Relaxed structures from a DFT study of Ru4Si3 (Pnma)

They can include metastable forms and reference structures, such as a clean host or a free molecule. Learned potentials proposed many of the starting structures, and made any amorphous part.

A crystal (Ru4Si3), relaxed in rev-vdW-DF2:
{"group": "Pnma", "cell": {"a": 5.212, "b": 4.013, "c": 17.28}, "sites": [["Ru", "4c", 0.01, 0.25, 0.6074], ["Ru", "4c", 0.1554, 0.75, 0.2359], ["Ru", "4c", 0.1571, 0.75, 0.8366], ["Ru", "4c", 0.1743, 0.25, 0.0284], ["Si", "4c", 0.0005, 0.25, 0.8963], ["Si", "4c", 0.1175, 0.75, 0.6918], ["Si", "4c", 0.1487, 0.25, 0.4659]]}
